Relaxed crystal structures

RbBaSiO3(OH) (P21), relaxed in r2SCAN:
{"group": "P2_1", "cell": {"a": 5.906, "b": 8.149, "c": 5.964, "beta": 117.98}, "sites": [["Rb", "2a", 0.1346, 0, 0.2888], ["Ba", "2a", 0.4839, 0.2553, 0.9937], ["H", "2a", 0.0153, 0.2835, 0.4504], ["Si", "2a", 0.1947, 0.5182, 0.3779], ["O", "2a", 0.0078, 0.1694, 0.6921], ["O", "2a", 0.0095, 0.3438, 0.3023], ["O", "2a", 0.3464, 0.5141, 0.2118], ["O", "2a", 0.3822, 0.5079, 0.6818]]}

Zn4Si2O7(OH)2 (Cm), relaxed in r2SCAN:
{"group": "Cm", "cell": {"a": 9.62, "b": 10.866, "c": 5.086, "beta": 122.14}, "sites": [["Zn", "4b", 0, 0.1571, 0], ["Zn", "4b", 0.0781, 0.3427, 0.5786], ["H", "2a", 0.223, 0, 0.2038], ["H", "2a", 0.4376, 0, 0.1827], ["Si", "4b", 0.2877, 0.3567, 0.2787], ["O", "2a", 0.1045, 0, 0.0649], ["O", "2a", 0.4662, 0, 0.3955], ["O", "2a", 0.7923, 0, 0.1896], ["O", "4b", 0.1183, 0.3012, 0.986], ["O", "4b", 0.2884, 0.3415, 0.5964], ["O", "4b", 0.4475, 0.292, 0.3087]]}

RbHTeO3 (P-1), relaxed in r2SCAN:
{"group": "P-1", "cell": {"a": 5.688, "b": 6.533, "c": 6.76, "alpha": 115.06, "beta": 113.73, "gamma": 88}, "sites": [["Rb", "2i", 0.0912, 0.3535, 0.222], ["H", "2i", 0.4365, 0.5993, 0.8645], ["Te", "2i", 0.3688, 0.0813, 0.6971], ["O", "2i", 0.2784, 0.3458, 0.6693], ["O", "2i", 0.291, 0.9078, 0.2821], ["O", "2i", 0.4929, 0.2331, 0.0547]]}

CaBO2(OH) (P21/c), relaxed in r2SCAN:
{"group": "P2_1/c", "cell": {"a": 3.549, "b": 9.538, "c": 8.035, "beta": 110.96}, "sites": [["Ca", "4e", 0.0787, 0.0073, 0.2881], ["H", "4e", 0.2032, 0.7379, 0.6481], ["B", "4e", 0.2886, 0.2369, 0.0748], ["O", "4e", -0.0085, 0.1679, 0.9318], ["O", "4e", 0.3104, 0.1204, 0.5738], ["O", "4e", 0.4793, 0.6534, 0.2903]]}

Zn4Si2O7(OH)2 (Imm2), relaxed in r2SCAN:
{"group": "Imm2", "cell": {"a": 8.474, "b": 10.684, "c": 5.112}, "sites": [["Zn", "8e", 0.2019, 0.1632, 0], ["Si", "4d", 0, 0.1482, 0.5056], ["O", "8e", 0.1587, 0.2066, 0.6374], ["O", "4d", 0, 0.1735, 0.1929], ["O", "4c", 0.2924, 0, 0.0615], ["O", "2a", 0, 0, 0.5811], ["H", "4c", 0.3572, 0, 0.2154]]}
